Relaxed structures: R-3 CaSnO3(01-12) on F-43m BN(100)

2 cells of CaSnO3(01-12) on 10 of BN(100), with [2-201] along [02-1]; the film is strained by +3.7% and −4.8% in the plane and +0.3% along its normal. The learned potential PET-MAD placed the film on the substrate, for up to three pairs of terminations. DFT then relaxed up to 6 Å on each side of the interface, with the rest of the substrate held and the rest of the film rigid, and the same atoms of each slab alone.

The strained slab of R-3 CaSnO3(01-12) alone (20 Ca, 60 O and 20 Sn atoms), relaxed in r2SCAN+rVV10:
100
Lattice="-2.5531 7.6592 0 -7.6592 -2.5531 0 0 0 32" pbc="T T F"
O -2.625 1.347 6.628
O -7.731 3.9 6.628
Ca -5.029 -1.53 6.9
O -7.312 -1.449 6.916
Ca -2.476 3.576 6.9
O -4.759 3.657 6.916
Sn -1.337 0.036 7.289
Sn -6.443 2.589 7.289
O -5.644 0.761 7.659
O -3.091 5.867 7.659
O -8.155 1.469 7.981
O -5.602 6.575 7.981
Sn -7.288 -0.257 8.656
Sn -4.735 4.849 8.656
Ca -3.696 1.169 8.789
Ca -8.802 3.722 8.789
O -1.219 1.017 9.092
O -6.325 3.57 9.092
O -5.834 -1.677 9.22
O -3.281 3.429 9.22
O -6.909 0.366 10.582
O -4.355 5.473 10.582
O -3.916 0.197 10.878
O -9.022 2.75 10.878
Ca -1.533 0.05 11.08
Ca -6.639 2.603 11.08
Sn -5.514 -1.094 11.162
Sn -2.961 4.012 11.162
O -2.158 2.264 11.84
O -7.264 4.817 11.84
O -7.214 -2.09 12.05
O -4.661 3.016 12.05
Sn -3.853 1.262 12.724
Sn -8.959 3.815 12.724
Ca -7.857 0.099 12.869
Ca -5.303 5.205 12.869
O -5.459 -0.019 13.013
O -2.906 5.087 13.013
O -2.445 -0.197 13.28
O -7.551 2.356 13.28
O -3.502 1.849 14.664
O -8.608 4.402 14.664
O -8.147 -0.881 14.932
O -5.594 4.225 14.932
Ca -5.748 -0.999 15.077
Ca -3.195 4.107 15.077
Sn -2.093 0.39 15.221
Sn -7.199 2.943 15.221
O -6.39 1.188 15.894
O -3.837 6.294 15.894
O -3.786 -0.612 16.104
O -8.892 1.941 16.104
Sn -8.085 0.186 16.778
Sn -5.532 5.293 16.778
Ca -4.429 1.576 16.923
Ca -9.535 4.129 16.923
O -2.032 1.458 17.067
O -7.138 4.011 17.067
O -6.676 -1.273 17.334
O -4.123 3.833 17.334
O -7.733 0.774 18.718
O -5.18 5.88 18.718
O -4.72 0.596 18.986
O -2.167 5.702 18.986
Ca -2.32 0.478 19.131
Ca -7.427 3.031 19.131
Sn -6.325 -0.686 19.276
Sn -3.772 4.42 19.276
O -2.962 2.666 19.948
O -8.069 5.219 19.948
O -0.359 0.865 20.158
O -5.465 3.418 20.158
Sn -4.664 1.671 20.839
Sn -9.771 4.223 20.839
Ca -8.644 0.523 20.927
Ca -6.091 5.629 20.927
O -6.263 0.377 21.12
O -3.71 5.483 21.12
O -3.265 0.207 21.408
O -8.371 2.76 21.408
O -4.337 2.252 22.779
O -9.443 4.805 22.779
O -1.291 2.101 22.911
O -6.397 4.655 22.911
Ca -6.484 -0.591 23.217
Ca -3.931 4.515 23.217
Sn -2.884 0.831 23.338
Sn -7.99 3.384 23.338
O -7.126 1.658 24.017
O -4.573 6.764 24.017
O -4.531 -0.181 24.339
O -1.978 4.925 24.339
Sn -1.183 3.093 24.721
Sn -6.289 5.646 24.721
O -2.865 2.013 25.087
Ca -5.147 2.108 25.114
O -7.972 4.566 25.087
Ca -2.594 7.214 25.114
O -7.545 -0.771 25.378
O -4.992 4.335 25.378
